Relaxed structures: Fm-3m Al(111) on P4/nmm LaCuOSe(101)

12 cells of Al(111) on 2 of LaCuOSe(101), with [01-1] along [010]; the film is strained by −1.1% and −4.2% in the plane and +2.2% along its normal. The learned potential PET-MAD placed the film on the substrate, for up to three pairs of terminations. DFT then relaxed up to 6 Å on each side of the interface, with the rest of the substrate held and the rest of the film rigid, and the same atoms of each slab alone.

The interface (Al72Cu20La20O20Se20), relaxed in r2SCAN+rVV10:
152
Lattice="8.0851 0 0 0 9.6371 0 0 0 44.8" pbc="T T F"
Se 0.004 3.301 6.723
Se 4.047 3.301 6.723
O 4.041 6.851 7.341
O 8.084 6.851 7.341
Cu 2.025 2.529 7.669
Cu 6.067 2.529 7.669
La 2.013 5.767 7.766
La 6.056 5.767 7.766
La 4.04 8.778 8.638
La 8.083 8.778 8.638
O 2.02 7.721 9.105
O 6.063 7.721 9.105
Cu 0.005 2.937 9.209
Cu 4.048 2.937 9.209
Se 2.027 1.472 9.832
Se 6.07 1.472 9.832
Se 0 5.095 10.366
Se 4.043 5.095 10.366
Cu 2.02 3.709 10.958
Cu 6.062 3.709 10.958
O 0 8.502 10.959
O 4.043 8.502 10.959
La 2.021 7.404 11.506
La 6.063 7.404 11.506
La 0 0.853 12.288
La 4.043 0.853 12.288
Cu 0 4.55 12.806
Cu 4.043 4.55 12.806
O 2.021 9.368 12.806
O 6.064 9.368 12.806
Se 2.021 3.215 13.423
Se 6.064 3.215 13.423
Se 0 6.732 14.025
Se 4.043 6.732 14.025
O 0 0.579 14.641
O 4.043 0.579 14.641
Cu 2.021 5.398 14.641
Cu 6.064 5.398 14.641
La 2.021 9.095 15.16
La 6.064 9.095 15.16
La 0 2.549 15.958
La 4.043 2.549 15.958
O 2.021 1.427 16.476
O 6.064 1.427 16.476
Cu 0 6.246 16.476
Cu 4.043 6.246 16.476
Se 2.021 4.911 17.093
Se 6.064 4.911 17.093
Se 0 8.428 17.694
Se 4.043 8.428 17.694
O 0 2.275 18.311
O 4.043 2.275 18.311
Cu 2.021 7.093 18.311
Cu 6.064 7.093 18.311
La 2.021 1.153 18.829
La 6.064 1.153 18.829
La 0 4.226 19.628
La 4.043 4.217 19.664
Cu 0 7.96 20.127
O 2.032 3.14 20.209
O 6.054 3.14 20.209
Cu 4.043 7.997 20.155
Se 2.047 6.547 20.721
Se 6.039 6.547 20.721
Se 0 0.543 21.276
Se 4.043 0.559 21.296
Cu 2.012 8.839 21.654
Cu 6.074 8.839 21.654
O 0 3.994 22.031
O 4.043 3.984 22.174
La 1.994 2.83 22.535
La 6.092 2.83 22.535
La 0 6.157 23.095
La 4.043 5.957 23.451
O 1.891 4.908 23.931
O 6.194 4.907 23.931
Se 2.119 8.442 24.017
Se 5.967 8.442 24.018
Cu 4.044 0.391 24.66
Cu 0 8.881 25.06
Al 1.508 4.499 25.657
Al 6.578 4.499 25.657
Al 0.001 2.082 25.883
Al 2.703 2 26.046
Al 5.384 2 26.049
Al 0.001 6.704 26.728
Al 4.043 4.309 26.76
Al 2.681 6.71 26.893
Al 5.405 6.711 26.893
Al 4.043 9.182 27.017
Al 1.371 9.341 26.966
Al 6.715 9.341 26.967
Al 1.343 2.638 28.391
Al 6.742 2.638 28.395
Al 4.043 2.586 28.913
Al 0 4.954 29.14
Al 2.674 4.977 29.174
Al 5.412 4.978 29.174
Al 1.333 7.43 29.204
Al 6.753 7.43 29.204
Al 0.001 0.346 29.287
Al 2.681 0.272 29.307
Al 5.405 0.272 29.307
Al 4.043 7.412 29.271
Al 1.348 0.949 31.598
Al 4.043 0.949 31.598
Al 6.738 0.949 31.598
Al 0 3.358 31.598
Al 2.696 3.358 31.598
Al 5.391 3.358 31.598
Al 1.348 5.768 31.598
Al 4.043 5.768 31.598
Al 6.738 5.768 31.598
Al 0 8.177 31.598
Al 2.696 8.177 31.598
Al 5.391 8.177 31.598
Al 0 1.752 33.946
Al 2.696 1.752 33.946
Al 5.391 1.752 33.946
Al 1.348 4.162 33.946
Al 4.043 4.162 33.946
Al 6.738 4.162 33.946
Al 0 6.571 33.946
Al 2.696 6.571 33.946
Al 5.391 6.571 33.946
Al 1.348 8.98 33.946
Al 4.043 8.98 33.946
Al 6.738 8.98 33.946
Al 0.004 0.162 36.295
Al 2.7 0.162 36.295
Al 5.395 0.162 36.295
Al 1.352 2.571 36.295
Al 4.047 2.571 36.295
Al 6.742 2.571 36.295
Al 0.004 4.98 36.295
Al 2.7 4.98 36.295
Al 5.395 4.98 36.295
Al 1.352 7.39 36.295
Al 4.047 7.39 36.295
Al 6.742 7.39 36.295
Al 1.351 0.979 38.664
Al 4.046 0.979 38.664
Al 6.741 0.979 38.664
Al 0.004 3.388 38.664
Al 2.699 3.388 38.664
Al 5.394 3.388 38.664
Al 1.351 5.797 38.664
Al 4.046 5.797 38.664
Al 6.741 5.797 38.664
Al 0.004 8.207 38.664
Al 2.699 8.207 38.664
Al 5.394 8.207 38.664

The strained slab of Fm-3m Al(111) alone (Al72), relaxed in r2SCAN+rVV10:
72
Lattice="8.0851 0 0 0 9.6371 0 0 0 25.6" pbc="T T F"
Al 0.006 2.026 6.829
Al 2.701 2.026 6.829
Al 5.396 2.026 6.829
Al 1.353 4.435 6.829
Al 4.049 4.435 6.829
Al 6.744 4.435 6.829
Al 0.006 6.844 6.829
Al 2.701 6.845 6.829
Al 5.396 6.845 6.829
Al 1.353 9.254 6.829
Al 4.049 9.254 6.829
Al 6.744 9.254 6.829
Al 0.006 0.414 9.245
Al 2.701 0.414 9.245
Al 5.396 0.414 9.245
Al 1.353 2.824 9.245
Al 4.048 2.824 9.245
Al 6.743 2.824 9.245
Al 0.006 5.233 9.245
Al 2.701 5.233 9.245
Al 5.396 5.233 9.245
Al 1.353 7.642 9.245
Al 4.048 7.642 9.245
Al 6.743 7.642 9.245
Al 1.353 1.192 11.622
Al 4.048 1.192 11.622
Al 6.743 1.192 11.622
Al 0.005 3.602 11.622
Al 2.7 3.602 11.622
Al 5.396 3.602 11.622
Al 1.353 6.011 11.622
Al 4.048 6.011 11.622
Al 6.743 6.011 11.622
Al 0.005 8.42 11.622
Al 2.7 8.42 11.622
Al 5.396 8.42 11.622
Al 0.005 1.995 13.97
Al 2.7 1.995 13.97
Al 5.396 1.995 13.97
Al 1.353 4.405 13.97
Al 4.048 4.405 13.97
Al 6.743 4.405 13.97
Al 0.005 6.814 13.97
Al 2.7 6.814 13.97
Al 5.396 6.814 13.97
Al 1.353 9.223 13.97
Al 4.048 9.223 13.97
Al 6.743 9.223 13.97
Al 0.009 0.405 16.32
Al 2.705 0.405 16.32
Al 5.4 0.405 16.32
Al 1.357 2.814 16.32
Al 4.052 2.814 16.32
Al 6.747 2.814 16.32
Al 0.009 5.224 16.32
Al 2.705 5.224 16.32
Al 5.4 5.224 16.32
Al 1.357 7.633 16.32
Al 4.052 7.633 16.32
Al 6.747 7.633 16.32
Al 1.356 1.222 18.689
Al 4.051 1.222 18.689
Al 6.746 1.222 18.689
Al 0.009 3.631 18.689
Al 2.704 3.631 18.689
Al 5.399 3.631 18.689
Al 1.356 6.04 18.689
Al 4.051 6.04 18.689
Al 6.746 6.04 18.689
Al 0.009 8.45 18.689
Al 2.704 8.45 18.689
Al 5.399 8.45 18.689

The interface (Al72Cu20La20O20Se20), relaxed in r2SCAN+rVV10:
152
Lattice="8.0851 0 0 0 9.6371 0 0 0 44.8" pbc="T T F"
La 0.003 8.889 6.669
La 4.046 8.889 6.669
O 2.025 7.917 6.922
O 6.067 7.917 6.922
Se 2.027 1.628 7.41
Se 6.07 1.628 7.41
Cu 0.007 2.868 7.601
Cu 4.049 2.868 7.601
Se 0.003 5.173 8.162
Se 4.046 5.173 8.162
O 0.003 8.547 8.842
O 4.046 8.547 8.842
Cu 2.025 3.904 8.905
Cu 6.068 3.904 8.905
La 2.022 7.362 9.3
La 6.064 7.362 9.3
La 0 0.87 10.201
La 4.043 0.87 10.201
Cu 0.009 4.587 10.584
Cu 4.051 4.587 10.584
O 2.023 9.367 10.654
O 6.065 9.367 10.654
Se 2.027 3.224 11.283
Se 6.07 3.224 11.283
Se 0 6.732 11.879
Se 4.043 6.732 11.879
O 0 0.579 12.496
O 4.043 0.579 12.496
Cu 2.021 5.398 12.496
Cu 6.064 5.398 12.496
La 2.021 9.095 13.014
La 6.064 9.095 13.014
La 0 2.549 13.813
La 4.043 2.549 13.813
O 2.021 1.427 14.331
O 6.064 1.427 14.331
Cu 0 6.246 14.331
Cu 4.043 6.246 14.331
Se 2.021 4.911 14.948
Se 6.064 4.911 14.948
Se 0 8.428 15.549
Se 4.043 8.428 15.549
O 0 2.275 16.166
O 4.043 2.275 16.166
Cu 2.021 7.093 16.166
Cu 6.064 7.093 16.166
La 2.021 1.153 16.684
La 6.064 1.153 16.684
La 0 4.244 17.482
La 4.043 4.244 17.482
O 2.021 3.123 18.001
O 6.064 3.123 18.001
Cu 0 7.941 18.001
Cu 4.043 7.941 18.001
Se 2.021 6.607 18.617
Se 6.064 6.607 18.617
Se -0.001 0.457 19.186
Se 4.042 0.454 19.21
O -0.001 3.945 19.847
O 4.042 3.951 19.824
Cu 2.005 8.778 19.964
Cu 6.077 8.778 19.963
La 2.024 2.797 20.302
La 6.059 2.797 20.302
La 4.041 5.988 21.166
La 8.084 5.98 21.171
O 2.075 4.808 21.591
O 6.007 4.808 21.591
Cu 8.083 9.4 21.614
Cu 4.04 9.468 21.628
Se 2.04 8.248 22.384
Se 6.04 8.248 22.384
Se 8.082 1.899 22.905
Se 4.04 2.018 22.887
O 8.083 5.301 23.384
O 4.04 5.561 23.745
La 1.931 4.246 23.771
La 6.15 4.246 23.771
Cu 1.31 0.109 24.238
Cu 6.768 0.109 24.238
Al 4.038 1.486 25.317
Al 4.039 6.328 25.344
Al 2.72 8.736 26.09
Al 5.357 8.736 26.09
Al 8.081 8.726 26.152
Al 1.417 1.567 26.307
Al 6.66 1.567 26.308
Al 1.426 6.335 26.513
Al 6.651 6.336 26.514
Al 8.081 3.928 26.633
Al 2.745 3.916 26.772
Al 5.331 3.916 26.771
Al 2.709 0.776 28.671
Al 5.366 0.776 28.672
Al 8.08 0.762 28.658
Al 1.35 8.028 28.738
Al 4.037 8.027 28.674
Al 6.725 8.028 28.738
Al 2.704 5.643 28.923
Al 5.371 5.643 28.923
Al 8.08 5.63 28.898
Al 1.334 3.158 28.952
Al 4.038 3.182 29.002
Al 6.741 3.158 28.952
Al 1.342 0.024 31.244
Al 4.037 0.024 31.244
Al 6.732 0.024 31.244
Al 2.69 2.433 31.244
Al 5.385 2.433 31.244
Al 8.08 2.433 31.244
Al 1.342 4.843 31.244
Al 4.037 4.843 31.244
Al 6.732 4.843 31.244
Al 2.69 7.252 31.244
Al 5.385 7.252 31.244
Al 8.08 7.252 31.244
Al 1.342 1.63 33.592
Al 4.037 1.63 33.592
Al 6.732 1.63 33.592
Al 2.69 4.04 33.592
Al 5.385 4.04 33.592
Al 8.08 4.04 33.592
Al 1.342 6.449 33.592
Al 4.037 6.449 33.592
Al 6.732 6.449 33.592
Al 2.69 8.858 33.592
Al 5.385 8.858 33.592
Al 8.08 8.858 33.592
Al 2.694 0.811 35.941
Al 5.389 0.811 35.941
Al 8.084 0.811 35.941
Al 1.347 3.22 35.941
Al 4.042 3.22 35.941
Al 6.737 3.22 35.941
Al 2.694 5.63 35.941
Al 5.389 5.63 35.941
Al 8.084 5.63 35.941
Al 1.347 8.039 35.941
Al 4.042 8.039 35.941
Al 6.737 8.039 35.941
Al 2.693 2.404 38.31
Al 5.388 2.404 38.31
Al 8.083 2.404 38.31
Al 1.346 4.813 38.31
Al 4.041 4.813 38.31
Al 6.736 4.813 38.31
Al 2.693 7.222 38.31
Al 5.388 7.222 38.31
Al 8.083 7.222 38.31
Al 1.346 9.632 38.31
Al 4.041 9.632 38.31
Al 6.736 9.632 38.31
